Relaxed structures from a DFT study of the Σ37 (610)[001] symmetric tilt grain boundary in bcc Mo

They can include metastable forms and reference structures, such as a clean host or a free molecule. Learned potentials proposed many of the starting structures, and made any amorphous part.

One form of the boundary (Mo120), relaxed in r2SCAN:
120
Lattice="3.1508 0 0 0 19.1654 0 0 0 31.4779" pbc="T T T"
Mo 1.575 14.266 0.023
Mo 0 3.103 0.06
Mo 1.575 11.152 0.493
Mo 0 0 0.66
Mo 1.575 8.014 0.828
Mo 1.575 4.899 1.297
Mo 0 16.062 1.26
Mo 0 12.973 1.842
Mo 1.575 1.806 1.919
Mo 0 9.861 2.217
Mo 1.575 17.871 2.501
Mo 0 6.716 2.577
Mo 0 3.605 3.176
Mo 1.575 14.771 3.156
Mo 1.575 11.691 3.639
Mo 0 0.517 3.774
Mo 1.575 8.556 3.92
Mo 1.575 5.401 4.348
Mo 0 16.56 4.331
Mo 0 13.477 5.03
Mo 1.575 2.318 5.052
Mo 0 10.403 5.351
Mo 1.575 18.408 5.544
Mo 0 7.236 5.579
Mo 0 4.053 6.296
Mo 1.575 15.212 6.313
Mo 0 1.098 6.918
Mo 1.575 12.195 6.9
Mo 1.575 9.052 6.976
Mo 1.575 5.84 7.257
Mo 0 17.062 7.256
Mo 1.575 2.892 8.53
Mo 0 7.624 8.53
Mo 0 10.732 8.53
Mo 0 13.944 8.53
Mo 1.575 18.908 8.53
Mo 1.575 5.84 9.802
Mo 0 17.062 9.804
Mo 0 1.098 10.141
Mo 1.575 9.052 10.083
Mo 1.575 12.195 10.159
Mo 1.575 15.212 10.746
Mo 0 4.053 10.763
Mo 0 7.236 11.48
Mo 1.575 18.408 11.515
Mo 0 10.403 11.708
Mo 1.575 2.318 12.007
Mo 0 13.477 12.029
Mo 1.575 5.401 12.711
Mo 0 16.56 12.728
Mo 1.575 8.556 13.139
Mo 0 0.517 13.285
Mo 1.575 11.691 13.42
Mo 0 3.605 13.884
Mo 1.575 14.771 13.903
Mo 0 6.716 14.482
Mo 1.575 17.871 14.558
Mo 0 9.861 14.842
Mo 1.575 1.806 15.14
Mo 0 12.973 15.217
Mo 1.575 4.899 15.762
Mo 0 16.062 15.799
Mo 1.575 8.014 16.232
Mo 0 0 16.399
Mo 1.575 11.152 16.566
Mo 0 3.103 16.999
Mo 1.575 14.266 17.036
Mo 0 6.192 17.581
Mo 1.575 17.359 17.658
Mo 0 9.305 17.956
Mo 1.575 1.294 18.24
Mo 0 12.449 18.316
Mo 1.575 4.395 18.895
Mo 0 15.56 18.915
Mo 1.575 7.475 19.378
Mo 0 18.649 19.513
Mo 1.575 10.609 19.659
Mo 0 2.606 20.07
Mo 1.575 13.764 20.087
Mo 0 5.689 20.769
Mo 1.575 16.848 20.791
Mo 0 8.762 21.09
Mo 1.575 0.757 21.283
Mo 0 11.929 21.318
Mo 0 15.112 22.035
Mo 1.575 3.954 22.052
Mo 1.575 6.97 22.639
Mo 1.575 10.113 22.715
Mo 0 18.067 22.657
Mo 0 2.104 22.994
Mo 1.575 13.325 22.996
Mo 1.575 0.258 24.268
Mo 0 5.222 24.268
Mo 0 8.433 24.268
Mo 0 11.541 24.268
Mo 1.575 16.273 24.268
Mo 0 2.104 25.542
Mo 1.575 13.325 25.541
Mo 1.575 10.113 25.822
Mo 1.575 6.97 25.898
Mo 0 18.067 25.88
Mo 1.575 3.954 26.485
Mo 0 15.112 26.502
Mo 0 11.929 27.219
Mo 1.575 0.757 27.254
Mo 0 8.762 27.447
Mo 1.575 16.848 27.746
Mo 0 5.689 27.768
Mo 1.575 13.764 28.45
Mo 0 2.606 28.467
Mo 1.575 10.609 28.878
Mo 0 18.649 29.024
Mo 1.575 7.475 29.159
Mo 1.575 4.395 29.642
Mo 0 15.56 29.622
Mo 0 12.449 30.221
Mo 1.575 1.294 30.297
Mo 0 9.305 30.581
Mo 1.575 17.359 30.879
Mo 0 6.192 30.956

One form of the boundary (Mo118), relaxed in r2SCAN:
118
Lattice="3.1508 0 0 0 19.1654 0 0 0 30.9627" pbc="T T T"
Mo 0 2.989 0.098
Mo 1.575 11.021 0.449
Mo 0 19.023 0.566
Mo 1.575 7.894 0.901
Mo 0 15.912 1.077
Mo 1.575 4.791 1.398
Mo 0 12.836 1.718
Mo 1.575 1.689 1.894
Mo 0 9.725 2.229
Mo 1.575 17.727 2.346
Mo 0 6.594 2.697
Mo 1.575 14.63 2.975
Mo 0 3.502 3.219
Mo 1.575 11.551 3.557
Mo 0 0.392 3.661
Mo 1.575 8.418 3.979
Mo 0 16.419 4.153
Mo 1.575 5.297 4.54
Mo 0 13.348 4.881
Mo 1.575 2.215 5.016
Mo 0 10.264 5.323
Mo 1.575 18.252 5.374
Mo 0 7.081 5.745
Mo 1.575 15.097 6.125
Mo 0 3.975 6.395
Mo 0 0.94 6.738
Mo 1.575 12.106 6.749
Mo 1.575 8.927 6.977
Mo 0 16.916 7.091
Mo 1.575 5.662 7.687
Mo 1.575 2.693 8.293
Mo 1.575 18.771 8.334
Mo 0 10.716 8.398
Mo 0 13.926 8.353
Mo 0 7.461 8.633
Mo 0 17.044 9.643
Mo 0 1.134 9.878
Mo 0 4.343 9.923
Mo 1.575 9.188 9.942
Mo 1.575 12.275 9.983
Mo 1.575 15.244 10.59
Mo 0 7.334 11.186
Mo 1.575 18.51 11.3
Mo 1.575 2.523 11.527
Mo 0 10.523 11.538
Mo 0 13.558 11.881
Mo 1.575 5.514 12.151
Mo 0 16.663 12.532
Mo 1.575 8.669 12.903
Mo 0 0.682 12.953
Mo 1.575 11.798 13.261
Mo 0 3.765 13.396
Mo 1.575 14.88 13.736
Mo 0 6.837 14.123
Mo 1.575 18.001 14.297
Mo 0 9.975 14.616
Mo 1.575 1.968 14.719
Mo 0 13.085 15.058
Mo 1.575 5.047 15.301
Mo 0 16.176 15.58
Mo 1.575 8.144 15.93
Mo 0 0.142 16.048
Mo 1.575 11.271 16.383
Mo 0 3.254 16.558
Mo 1.575 14.374 16.879
Mo 0 6.329 17.199
Mo 1.575 17.477 17.375
Mo 0 9.44 17.71
Mo 1.575 1.439 17.827
Mo 0 12.572 18.178
Mo 1.575 4.536 18.456
Mo 0 15.663 18.7
Mo 1.575 7.614 19.039
Mo 0 18.773 19.142
Mo 1.575 10.747 19.46
Mo 0 2.746 19.634
Mo 1.575 13.869 20.021
Mo 0 5.818 20.362
Mo 1.575 16.951 20.497
Mo 0 8.901 20.804
Mo 1.575 0.913 20.855
Mo 0 12.085 21.226
Mo 1.575 4.069 21.607
Mo 0 15.19 21.876
Mo 1.575 7.059 22.231
Mo 0 18.225 22.219
Mo 1.575 10.238 22.458
Mo 0 2.249 22.572
Mo 1.575 13.504 23.168
Mo 1.575 0.395 23.815
Mo 0 5.239 23.834
Mo 1.575 16.473 23.774
Mo 0 8.449 23.879
Mo 0 11.704 24.115
Mo 0 2.121 25.124
Mo 1.575 9.977 25.424
Mo 0 14.822 25.405
Mo 0 18.032 25.36
Mo 1.575 6.89 25.465
Mo 1.575 3.921 26.071
Mo 0 11.832 26.667
Mo 1.575 0.656 26.781
Mo 0 8.642 27.02
Mo 1.575 16.642 27.009
Mo 0 5.607 27.363
Mo 1.575 13.651 27.632
Mo 0 2.502 28.013
Mo 1.575 10.496 28.384
Mo 0 18.484 28.435
Mo 1.575 7.368 28.742
Mo 0 15.401 28.877
Mo 1.575 4.286 29.218
Mo 0 12.329 29.605
Mo 1.575 1.165 29.779
Mo 0 9.19 30.097
Mo 1.575 17.197 30.2
Mo 0 6.08 30.539
Mo 1.575 14.118 30.783

One form of the boundary (Mo120), relaxed in r2SCAN:
120
Lattice="3.1508 0 0 0 19.1654 0 0 0 31.4787" pbc="T T T"
Mo 1.575 4.653 0.282
Mo 0 15.819 0.29
Mo 0 12.713 0.747
Mo 1.575 1.561 1.033
Mo 0 9.577 1.084
Mo 0 6.457 1.508
Mo 1.575 17.629 1.599
Mo 1.575 14.525 2.104
Mo 0 3.363 2.241
Mo 1.575 11.423 2.492
Mo 1.575 8.289 2.815
Mo 0 0.272 2.896
Mo 1.575 5.16 3.352
Mo 0 16.321 3.409
Mo 0 13.223 3.886
Mo 1.575 2.075 4.164
Mo 0 10.129 4.199
Mo 0 6.992 4.533
Mo 1.575 18.147 4.692
Mo 1.575 15.001 5.254
Mo 0 3.837 5.364
Mo 1.575 11.91 5.673
Mo 1.575 8.839 5.872
Mo 0 0.827 6.045
Mo 1.575 5.675 6.269
Mo 0 16.781 6.466
Mo 0 13.623 7.085
Mo 0 10.587 7.4
Mo 1.575 2.688 7.535
Mo 0 7.534 7.476
Mo 1.575 18.63 7.701
Mo 1.575 15.252 8.415
Mo 1.575 5.876 8.811
Mo 1.575 9.089 8.992
Mo 1.575 12.24 9.002
Mo 0 1.115 9.188
Mo 0 17.06 9.338
Mo 0 4.093 9.738
Mo 0 7.396 10.44
Mo 0 10.605 10.58
Mo 0 13.84 10.616
Mo 1.575 18.677 10.72
Mo 1.575 2.491 11.057
Mo 1.575 5.591 11.678
Mo 0 16.801 11.923
Mo 1.575 8.8 12.047
Mo 1.575 11.993 12.232
Mo 0 0.765 12.428
Mo 0 3.828 12.896
Mo 1.575 14.989 12.886
Mo 0 6.961 13.42
Mo 0 10.144 13.707
Mo 1.575 18.11 13.715
Mo 0 13.232 14.11
Mo 1.575 2.047 14.227
Mo 1.575 5.142 14.725
Mo 0 16.303 14.898
Mo 1.575 8.284 15.116
Mo 1.575 11.426 15.44
Mo 0 0.244 15.518
Mo 0 3.347 16.029
Mo 1.575 14.512 16.021
Mo 0 6.452 16.487
Mo 0 9.589 16.823
Mo 1.575 17.604 16.773
Mo 0 12.709 17.248
Mo 1.575 1.537 17.338
Mo 1.575 4.64 17.843
Mo 0 15.803 17.98
Mo 1.575 7.743 18.232
Mo 1.575 10.877 18.554
Mo 0 18.894 18.635
Mo 0 2.844 19.149
Mo 1.575 14.005 19.092
Mo 0 5.943 19.625
Mo 0 9.037 19.938
Mo 1.575 17.091 19.903
Mo 0 12.173 20.272
Mo 1.575 1.019 20.431
Mo 1.575 4.164 20.993
Mo 0 15.328 21.104
Mo 1.575 7.256 21.412
Mo 1.575 10.326 21.611
Mo 0 18.338 21.785
Mo 1.575 13.49 22.009
Mo 0 2.384 22.205
Mo 0 5.542 22.824
Mo 0 8.578 23.139
Mo 0 11.631 23.215
Mo 1.575 16.477 23.274
Mo 1.575 0.536 23.44
Mo 1.575 3.914 24.154
Mo 1.575 13.289 24.55
Mo 1.575 6.926 24.741
Mo 1.575 10.077 24.731
Mo 0 18.05 24.928
Mo 0 2.105 25.077
Mo 0 15.072 25.478
Mo 0 11.769 26.18
Mo 0 8.561 26.319
Mo 0 5.326 26.356
Mo 1.575 0.489 26.459
Mo 1.575 16.675 26.797
Mo 1.575 13.575 27.418
Mo 0 2.364 27.662
Mo 1.575 10.365 27.787
Mo 1.575 7.172 27.972
Mo 0 18.401 28.168
Mo 1.575 4.177 28.625
Mo 0 15.337 28.636
Mo 0 12.204 29.16
Mo 0 9.021 29.446
Mo 1.575 1.055 29.454
Mo 0 5.933 29.849
Mo 1.575 17.119 29.967
Mo 1.575 14.023 30.464
Mo 0 2.862 30.637
Mo 1.575 10.882 30.856
Mo 1.575 7.739 31.18
Mo 0 18.922 31.257

One form of the boundary (Mo238), relaxed in r2SCAN:
238
Lattice="6.3016 0 0 0 19.1654 0 0 0 31.2787" pbc="T T T"
Mo 0.848 7.654 0.185
Mo 4.002 7.663 0.196
Mo 2.407 15.675 0.449
Mo 5.563 15.669 0.443
Mo 0.835 4.552 0.605
Mo 3.982 4.556 0.608
Mo 2.417 12.546 0.847
Mo 5.58 12.537 0.865
Mo 0.832 1.394 1.089
Mo 3.984 1.391 1.087
Mo 2.445 9.444 1.499
Mo 5.591 9.442 1.523
Mo 0.828 17.464 1.784
Mo 3.978 17.459 1.783
Mo 2.417 6.391 1.985
Mo 5.554 6.397 1.996
Mo 0.837 14.385 2.181
Mo 3.993 14.376 2.184
Mo 2.408 3.244 2.296
Mo 5.558 3.245 2.291
Mo 4.029 11.249 2.639
Mo 0.894 11.178 2.776
Mo 2.41 0.03 3.046
Mo 5.559 0.029 3.052
Mo 0.881 8.139 3.384
Mo 3.984 8.232 3.495
Mo 2.394 16.207 3.639
Mo 5.54 16.196 3.634
Mo 0.816 5.076 3.672
Mo 3.966 5.092 3.677
Mo 2.379 13.061 3.819
Mo 5.615 13.024 3.851
Mo 0.836 1.855 3.981
Mo 3.985 1.861 3.976
Mo 5.88 9.814 4.75
Mo 2.364 3.673 5.243
Mo 5.513 3.67 5.24
Mo 2.369 6.781 5.234
Mo 5.508 6.78 5.249
Mo 3.939 11.354 5.242
Mo 3.939 14.74 5.242
Mo 0.788 14.757 5.241
Mo 0.787 17.943 5.241
Mo 3.939 17.941 5.242
Mo 1.997 9.814 5.73
Mo 0.74 1.857 6.505
Mo 3.891 1.86 6.504
Mo 2.261 13.023 6.632
Mo 5.498 13.062 6.663
Mo 0.758 5.076 6.809
Mo 3.912 5.092 6.807
Mo 2.336 16.196 6.848
Mo 5.483 16.206 6.845
Mo 3.892 8.233 6.985
Mo 0.694 8.139 7.101
Mo 2.318 0.029 7.431
Mo 5.466 0.03 7.434
Mo 0.68 11.178 7.705
Mo 3.848 11.251 7.846
Mo 2.318 3.244 8.191
Mo 5.469 3.245 8.188
Mo 0.738 14.384 8.303
Mo 3.883 14.378 8.298
Mo 2.322 6.396 8.49
Mo 5.459 6.392 8.495
Mo 0.747 17.464 8.698
Mo 3.899 17.459 8.7
Mo 2.286 9.441 8.958
Mo 5.432 9.445 8.985
Mo 0.743 1.394 9.395
Mo 3.892 1.392 9.394
Mo 2.296 12.537 9.619
Mo 5.46 12.547 9.634
Mo 0.74 4.552 9.876
Mo 3.895 4.556 9.876
Mo 2.314 15.67 10.038
Mo 5.47 15.674 10.035
Mo 0.725 7.654 10.3
Mo 3.877 7.663 10.285
Mo 2.317 18.767 10.567
Mo 5.468 18.768 10.567
Mo 0.724 10.733 10.844
Mo 3.867 10.736 10.872
Mo 2.316 2.716 11.19
Mo 5.466 2.719 11.19
Mo 0.731 13.849 11.38
Mo 3.885 13.852 11.375
Mo 2.311 5.847 11.633
Mo 5.461 5.847 11.636
Mo 0.741 16.965 11.846
Mo 3.89 16.964 11.849
Mo 2.3 8.941 12.131
Mo 5.452 8.942 12.135
Mo 0.741 0.897 12.442
Mo 3.891 0.9 12.44
Mo 2.306 12.028 12.694
Mo 5.457 12.03 12.696
Mo 0.736 4.017 12.965
Mo 3.888 4.018 12.968
Mo 2.311 15.149 13.156
Mo 5.464 15.147 13.154
Mo 0.73 7.134 13.434
Mo 3.882 7.139 13.42
Mo 2.316 18.268 13.681
Mo 5.466 18.266 13.681
Mo 0.724 10.224 13.984
Mo 3.876 10.224 13.994
Mo 2.315 2.201 14.274
Mo 5.467 2.202 14.275
Mo 0.736 13.317 14.495
Mo 3.885 13.319 14.48
Mo 2.309 5.314 14.746
Mo 5.458 5.317 14.744
Mo 0.741 16.449 14.929
Mo 3.891 16.448 14.935
Mo 2.293 8.429 15.25
Mo 5.45 8.433 15.278
Mo 0.743 0.399 15.555
Mo 3.892 0.397 15.554
Mo 2.3 11.503 15.836
Mo 5.453 11.512 15.824
Mo 0.739 3.497 16.082
Mo 3.895 3.491 16.089
Mo 2.319 14.61 16.248
Mo 5.466 14.613 16.244
Mo 0.721 6.628 16.504
Mo 3.885 6.62 16.487
Mo 2.317 17.775 16.726
Mo 5.469 17.771 16.729
Mo 3.856 9.721 17.138
Mo 0.711 9.724 17.163
Mo 2.324 1.706 17.423
Mo 5.474 1.701 17.424
Mo 0.747 12.768 17.635
Mo 3.884 12.774 17.624
Mo 2.309 4.789 17.824
Mo 5.464 4.781 17.82
Mo 0.743 15.92 17.93
Mo 3.894 15.921 17.935
Mo 2.273 7.916 18.279
Mo 5.408 7.987 18.415
Mo 0.743 19.137 18.692
Mo 3.891 19.136 18.686
Mo 5.42 11.027 19.023
Mo 2.317 10.933 19.134
Mo 0.762 2.97 19.273
Mo 3.908 2.958 19.278
Mo 2.336 14.074 19.316
Mo 5.485 14.09 19.311
Mo 0.686 6.142 19.49
Mo 3.923 6.104 19.458
Mo 2.316 17.305 19.616
Mo 5.466 17.31 19.62
Mo 0.422 9.352 20.389
Mo 2.363 1.224 20.882
Mo 5.514 1.223 20.88
Mo 2.363 4.425 20.881
Mo 5.514 4.408 20.88
Mo 2.363 7.811 20.881
Mo 0.793 12.385 20.889
Mo 3.932 12.385 20.873
Mo 0.788 15.495 20.879
Mo 3.938 15.493 20.882
Mo 4.305 9.352 21.37
Mo 2.411 17.306 22.144
Mo 5.561 17.309 22.144
Mo 0.804 6.104 22.302
Mo 4.04 6.142 22.271
Mo 2.39 14.074 22.447
Mo 5.543 14.089 22.448
Mo 0.819 2.959 22.484
Mo 3.965 2.969 22.487
Mo 2.409 10.933 22.624
Mo 5.607 11.026 22.74
Mo 0.835 19.136 23.074
Mo 3.984 19.137 23.071
Mo 5.622 7.987 23.344
Mo 2.454 7.915 23.486
Mo 0.832 15.92 23.828
Mo 3.983 15.921 23.83
Mo 2.418 4.788 23.937
Mo 5.564 4.781 23.942
Mo 0.843 12.773 24.134
Mo 3.979 12.769 24.129
Mo 2.403 1.707 24.339
Mo 5.555 1.701 24.337
Mo 0.87 9.72 24.624
Mo 4.016 9.724 24.597
Mo 2.409 17.774 25.033
Mo 5.558 17.771 25.035
Mo 0.841 6.618 25.273
Mo 4.006 6.628 25.259
Mo 2.407 14.609 25.515
Mo 5.562 14.613 25.515
Mo 0.832 3.491 25.674
Mo 3.987 3.496 25.677
Mo 2.425 11.502 25.924
Mo 5.576 11.511 25.939
Mo 0.834 0.397 26.206
Mo 3.984 0.398 26.207
Mo 2.434 8.429 26.511
Mo 5.577 8.432 26.484
Mo 0.835 16.447 26.829
Mo 3.986 16.45 26.83
Mo 2.417 5.314 27.014
Mo 5.57 5.316 27.019
Mo 0.841 13.318 27.276
Mo 3.991 13.318 27.272
Mo 2.411 2.202 27.489
Mo 5.561 2.201 27.486
Mo 0.85 10.223 27.774
Mo 4.002 10.224 27.77
Mo 2.41 18.266 28.079
Mo 5.561 18.268 28.081
Mo 0.845 7.135 28.335
Mo 3.996 7.137 28.333
Mo 2.414 15.148 28.608
Mo 5.566 15.148 28.604
Mo 0.838 4.018 28.794
Mo 3.991 4.016 28.796
Mo 2.42 12.027 29.059
Mo 5.571 12.032 29.074
Mo 0.835 0.899 29.321
Mo 3.985 0.898 29.32
Mo 2.425 8.941 29.633
Mo 5.577 8.941 29.623
Mo 0.834 16.963 29.914
Mo 3.987 16.964 29.913
Mo 2.416 5.846 30.12
Mo 5.565 5.848 30.134
Mo 0.843 13.849 30.384
Mo 3.992 13.852 30.385
Mo 2.411 2.718 30.574
Mo 5.561 2.716 30.569
Mo 0.851 10.732 30.918
Mo 4.009 10.736 30.889
Mo 2.409 18.768 31.194
Mo 5.559 18.766 31.195

The cleaved cell (Mo120), relaxed in r2SCAN:
120
Lattice="3.1508 0 0 0 19.1654 0 0 0 44.4779" pbc="T T F"
Mo 0 7.665 6.968
Mo 1.576 18.833 7.194
Mo 0 10.772 7.418
Mo 1.576 2.848 7.727
Mo 0 13.957 7.909
Mo 1.576 6.019 8.068
Mo 0 17.186 8.254
Mo 1.576 9.07 8.552
Mo 0 1.069 8.785
Mo 1.576 12.165 8.989
Mo 0 4.125 9.323
Mo 1.576 15.26 9.489
Mo 0 7.224 9.905
Mo 1.576 18.379 10.117
Mo 0 10.341 10.41
Mo 1.576 2.336 10.688
Mo 0 13.471 10.86
Mo 1.576 5.423 11.18
Mo 0 16.571 11.351
Mo 1.576 8.532 11.682
Mo 0 0.518 11.912
Mo 1.576 11.655 12.123
Mo 0 3.62 12.474
Mo 1.576 14.772 12.631
Mo 0 6.711 13.009
Mo 1.576 17.874 13.203
Mo 0 9.819 13.49
Mo 1.576 1.816 13.765
Mo 0 12.956 13.929
Mo 1.576 4.913 14.31
Mo 0 16.073 14.461
Mo 1.576 8.003 14.804
Mo 0 0.007 15.028
Mo 1.576 11.129 15.22
Mo 0 3.113 15.59
Mo 1.576 14.263 15.717
Mo 0 6.19 16.153
Mo 1.576 17.365 16.304
Mo 0 9.285 16.581
Mo 1.576 1.305 16.853
Mo 0 12.435 16.981
Mo 1.576 4.399 17.474
Mo 0 15.558 17.582
Mo 1.576 7.466 17.971
Mo 0 18.651 18.146
Mo 1.576 10.587 18.295
Mo 0 2.609 18.67
Mo 1.576 13.758 18.75
Mo 0 5.683 19.361
Mo 1.576 16.851 19.443
Mo 0 8.743 19.712
Mo 1.576 0.772 19.901
Mo 0 11.908 19.959
Mo 1.576 3.952 20.645
Mo 0 15.115 20.71
Mo 1.576 6.951 21.254
Mo 1.576 10.083 21.344
Mo 0 18.089 21.293
Mo 0 2.121 21.614
Mo 1.576 13.296 21.63
Mo 1.576 0.298 22.893
Mo 0 5.194 22.879
Mo 0 8.405 22.896
Mo 0 11.511 22.898
Mo 1.576 16.306 22.886
Mo 0 2.13 24.178
Mo 1.576 13.311 24.153
Mo 1.576 10.089 24.448
Mo 1.576 6.952 24.539
Mo 0 18.086 24.502
Mo 0 15.109 25.102
Mo 1.576 3.951 25.151
Mo 0 11.911 25.832
Mo 1.576 0.771 25.885
Mo 0 8.745 26.081
Mo 1.576 16.852 26.345
Mo 0 5.686 26.425
Mo 1.576 13.76 27.044
Mo 0 2.612 27.122
Mo 1.576 10.594 27.493
Mo 0 18.654 27.645
Mo 1.576 7.469 27.813
Mo 0 15.557 28.219
Mo 1.576 4.399 28.314
Mo 0 12.438 28.819
Mo 1.576 1.304 28.935
Mo 0 9.296 29.224
Mo 1.576 17.368 29.486
Mo 0 6.199 29.637
Mo 1.576 14.269 30.081
Mo 0 3.119 30.2
Mo 1.576 11.133 30.559
Mo 0 0.009 30.746
Mo 1.576 8.001 30.959
Mo 0 16.069 31.321
Mo 1.576 4.911 31.465
Mo 0 12.959 31.885
Mo 1.576 1.819 32.034
Mo 0 9.835 32.343
Mo 1.576 17.884 32.603
Mo 0 6.725 32.781
Mo 1.576 14.767 33.169
Mo 0 3.621 33.312
Mo 1.576 11.655 33.631
Mo 0 0.532 33.823
Mo 1.576 8.527 34.058
Mo 0 16.576 34.401
Mo 1.576 5.422 34.572
Mo 0 13.451 35.02
Mo 1.576 2.326 35.18
Mo 0 10.351 35.483
Mo 1.576 18.436 35.728
Mo 0 7.262 35.919
Mo 1.576 15.383 36.262
Mo 0 4.22 36.419
Mo 1.576 12.134 36.582
Mo 0 1.049 36.782
Mo 1.576 8.968 37.053
Mo 0 17.029 37.32
Mo 1.576 5.867 37.51

The cleaved cell (Mo120), relaxed in r2SCAN:
120
Lattice="3.1508 0 0 0 19.1654 0 0 0 44.4779" pbc="T T F"
Mo 1.576 18.894 6.507
Mo 0 10.748 6.698
Mo 0 13.952 7.164
Mo 1.576 5.883 7.502
Mo 0 17.154 7.53
Mo 1.576 9.1 7.784
Mo 0 1.014 8.062
Mo 1.576 12.178 8.24
Mo 0 4.196 8.585
Mo 1.576 15.265 8.739
Mo 0 7.231 9.083
Mo 1.576 18.389 9.352
Mo 0 10.323 9.615
Mo 1.576 2.339 9.832
Mo 0 13.46 10.12
Mo 1.576 5.424 10.418
Mo 0 16.571 10.605
Mo 1.576 8.515 10.904
Mo 0 0.538 11.153
Mo 1.576 11.647 11.366
Mo 0 3.612 11.689
Mo 1.576 14.772 11.874
Mo 0 6.713 12.234
Mo 1.576 17.881 12.425
Mo 0 9.819 12.703
Mo 1.576 1.819 12.981
Mo 0 12.95 13.173
Mo 1.576 4.916 13.526
Mo 0 16.07 13.704
Mo 1.576 8.004 14.027
Mo 0 0.013 14.253
Mo 1.576 11.125 14.459
Mo 0 3.117 14.804
Mo 1.576 14.264 14.951
Mo 0 6.194 15.379
Mo 1.576 17.369 15.529
Mo 0 9.285 15.805
Mo 1.576 1.307 16.075
Mo 0 12.435 16.216
Mo 1.576 4.4 16.687
Mo 0 15.558 16.817
Mo 1.576 7.466 17.195
Mo 0 18.656 17.373
Mo 1.576 10.586 17.53
Mo 0 2.609 17.891
Mo 1.576 13.758 17.981
Mo 0 5.682 18.589
Mo 1.576 16.855 18.669
Mo 0 8.741 18.943
Mo 1.576 0.777 19.128
Mo 0 11.907 19.192
Mo 1.576 3.952 19.86
Mo 0 15.115 19.936
Mo 1.576 6.951 20.479
Mo 0 18.093 20.519
Mo 1.576 10.083 20.575
Mo 0 2.126 20.843
Mo 1.576 13.302 20.859
Mo 1.576 0.296 22.119
Mo 0 5.195 22.115
Mo 0 8.406 22.127
Mo 0 11.515 22.129
Mo 1.576 16.303 22.124
Mo 0 2.123 23.407
Mo 1.576 13.305 23.385
Mo 1.576 10.089 23.68
Mo 0 18.084 23.732
Mo 1.576 6.954 23.765
Mo 0 15.107 24.334
Mo 1.576 3.954 24.367
Mo 1.576 0.77 25.115
Mo 0 11.914 25.066
Mo 0 8.747 25.311
Mo 1.576 16.851 25.573
Mo 0 5.69 25.658
Mo 0 2.612 26.343
Mo 1.576 13.758 26.279
Mo 1.576 10.594 26.728
Mo 0 18.651 26.876
Mo 1.576 7.47 27.04
Mo 1.576 4.4 27.529
Mo 0 15.557 27.457
Mo 0 12.441 28.054
Mo 1.576 1.305 28.163
Mo 0 9.296 28.452
Mo 1.576 17.369 28.711
Mo 0 6.202 28.872
Mo 1.576 14.268 29.316
Mo 0 3.118 29.415
Mo 1.576 11.134 29.799
Mo 0 0.009 29.987
Mo 1.576 8.009 30.207
Mo 0 16.075 30.567
Mo 1.576 4.915 30.685
Mo 0 12.964 31.123
Mo 1.576 1.819 31.252
Mo 0 9.835 31.569
Mo 1.576 17.879 31.817
Mo 0 6.726 32.01
Mo 1.576 14.764 32.41
Mo 0 3.625 32.518
Mo 1.576 11.654 32.863
Mo 0 0.512 33.097
Mo 1.576 8.543 33.331
Mo 0 16.582 33.646
Mo 1.576 5.418 33.804
Mo 1.576 2.322 34.325
Mo 0 13.465 34.265
Mo 0 10.376 34.713
Mo 1.576 18.405 34.949
Mo 0 7.232 35.099
Mo 1.576 15.379 35.502
Mo 0 4.135 35.651
Mo 1.576 12.123 35.814
Mo 0 1.105 36.198
Mo 1.576 8.977 36.451
Mo 0 17.072 36.549
Mo 1.576 5.968 36.905
Mo 1.576 2.794 37.241
Mo 0 7.662 37.971
